Relaxed structures: I4/mmm Rb2HgO2(001) on P63/mmc WSe2(0001)

3 cells of Rb2HgO2(001) on 5 of WSe2(0001), with [1-10] along [1-100]; the film is strained by −1.1% and −4.9% in the plane and +2.0% along its normal. The learned potential PET-MAD placed the film on the substrate, for up to three pairs of terminations. DFT then relaxed up to 6 Å on each side of the interface, with the rest of the substrate held and the rest of the film rigid, and the same atoms of each slab alone.

The interface (9 Hg, 18 O, 18 Rb, 40 Se and 20 W atoms), relaxed in r2SCAN+rVV10:
105
Lattice="0 5.7146 0 -8.2483 -2.8573 0 0 0 60.48" pbc="T T F"
Se -6.592 -1.912 7.232
Se -8.242 0.946 7.232
Se -4.942 0.946 7.232
Se -1.643 0.946 7.232
Se -3.293 3.803 7.232
W -8.245 -0.959 8.896
W -4.945 -0.959 8.896
W -6.595 1.898 8.896
W -3.296 1.898 8.896
W -1.646 4.755 8.896
Se -6.595 -1.912 10.556
Se -8.245 0.945 10.556
Se -4.945 0.945 10.556
Se -1.646 0.945 10.556
Se -3.296 3.802 10.556
Se -4.949 -0.952 13.872
Se -6.599 1.905 13.872
Se -3.299 1.905 13.872
Se 0 1.905 13.872
Se -1.65 4.762 13.872
W -6.599 -1.905 15.539
W -4.949 0.952 15.539
W -1.65 0.952 15.539
W -3.299 3.81 15.539
W 0 3.81 15.539
Se -4.949 -0.952 17.205
Se -6.599 1.905 17.205
Se -3.299 1.905 17.205
Se 0 1.905 17.205
Se -1.65 4.762 17.205
Se -6.599 -1.905 20.414
Se -4.949 0.952 20.414
Se -1.65 0.952 20.414
Se -3.299 3.81 20.414
Se 0 3.81 20.414
W -4.949 -0.952 22.08
W -6.599 1.905 22.08
W -3.299 1.905 22.08
W 0 1.905 22.08
W -1.65 4.762 22.08
Se -6.599 -1.905 23.746
Se -4.949 0.952 23.746
Se -1.65 0.952 23.746
Se -3.299 3.81 23.746
Se 0 3.81 23.746
Se -4.965 -0.952 27.023
Se -6.612 1.906 27.023
Se -3.316 1.907 27.021
Se -0.014 1.907 27.02
Se -1.665 4.765 27.02
W -6.616 -1.904 28.692
W -4.963 0.954 28.692
W -1.665 0.957 28.687
W -3.314 3.812 28.69
W -0.015 3.813 28.689
Se -4.964 -0.957 30.356
Se -6.614 1.901 30.357
Se -3.311 1.908 30.357
Se -0.02 1.91 30.356
Se -1.664 4.772 30.352
Rb -7.251 -2.333 33.639
Rb -4.507 0.531 33.637
Rb -1.756 3.348 33.649
O -7.252 0.523 34.199
O -1.755 0.502 34.198
O -4.505 3.385 34.2
Hg -7.255 0.509 36.161
Hg -1.758 0.496 36.159
Hg -4.508 3.368 36.161
O -7.259 0.495 38.13
O -1.76 0.493 38.129
O -4.51 3.353 38.13
Rb -7.259 -2.361 38.606
Rb -4.509 0.496 38.606
Rb -1.76 3.354 38.606
Rb -7.26 0.496 40.947
Rb -1.761 0.496 40.947
Rb -4.511 3.353 40.947
O -7.26 -2.365 41.43
O -4.51 0.493 41.43
O -1.761 3.35 41.43
Hg -7.26 -2.364 43.414
Hg -4.511 0.493 43.414
Hg -1.761 3.351 43.414
O -7.259 -2.363 45.399
O -4.51 0.494 45.399
O -1.76 3.351 45.399
Rb -7.259 0.497 45.879
Rb -1.76 0.496 45.879
Rb -4.509 3.354 45.879
Rb -7.26 -2.362 48.221
Rb -4.511 0.496 48.221
Rb -1.761 3.353 48.221
O -7.26 0.493 48.703
O -1.761 0.493 48.703
O -4.51 3.35 48.703
Hg -7.258 0.496 50.672
Hg -1.759 0.496 50.672
Hg -4.509 3.354 50.672
O -7.253 0.499 52.641
O -1.754 0.499 52.641
O -4.503 3.356 52.641
Rb -7.254 -2.357 53.217
Rb -4.504 0.501 53.217
Rb -1.755 3.358 53.217

The strained slab of I4/mmm Rb2HgO2(001) alone (9 Hg, 18 O and 18 Rb atoms), relaxed in r2SCAN+rVV10:
45
Lattice="0 5.7146 0 -8.2483 -2.8573 0 0 0 33.6" pbc="T T F"
Rb -7.257 -2.363 7.048
Rb -4.508 0.495 7.048
Rb -1.758 3.352 7.048
O -7.257 0.494 7.566
O -1.758 0.494 7.566
O -4.508 3.352 7.566
Hg -7.259 0.492 9.534
Hg -1.76 0.492 9.534
Hg -4.51 3.349 9.534
O -7.262 0.49 11.501
O -1.763 0.49 11.501
O -4.512 3.347 11.501
Rb -7.261 -2.366 11.995
Rb -4.511 0.491 11.995
Rb -1.762 3.348 11.995
Rb -7.262 0.49 14.336
Rb -1.763 0.49 14.336
Rb -4.513 3.348 14.336
O -7.262 -2.37 14.819
O -4.513 0.487 14.819
O -1.763 3.345 14.819
Hg -7.263 -2.369 16.804
Hg -4.513 0.488 16.804
Hg -1.764 3.345 16.804
O -7.261 -2.369 18.788
O -4.512 0.488 18.788
O -1.762 3.346 18.788
Rb -7.261 0.491 19.268
Rb -1.762 0.491 19.268
Rb -4.511 3.348 19.268
Rb -7.262 -2.367 21.61
Rb -4.513 0.49 21.61
Rb -1.763 3.348 21.61
O -7.262 0.487 22.093
O -1.763 0.487 22.093
O -4.513 3.345 22.093
Hg -7.26 0.491 24.061
Hg -1.762 0.491 24.061
Hg -4.511 3.348 24.061
O -7.255 0.493 26.03
O -1.756 0.493 26.03
O -4.506 3.351 26.03
Rb -7.256 -2.362 26.607
Rb -4.507 0.495 26.607
Rb -1.757 3.352 26.607
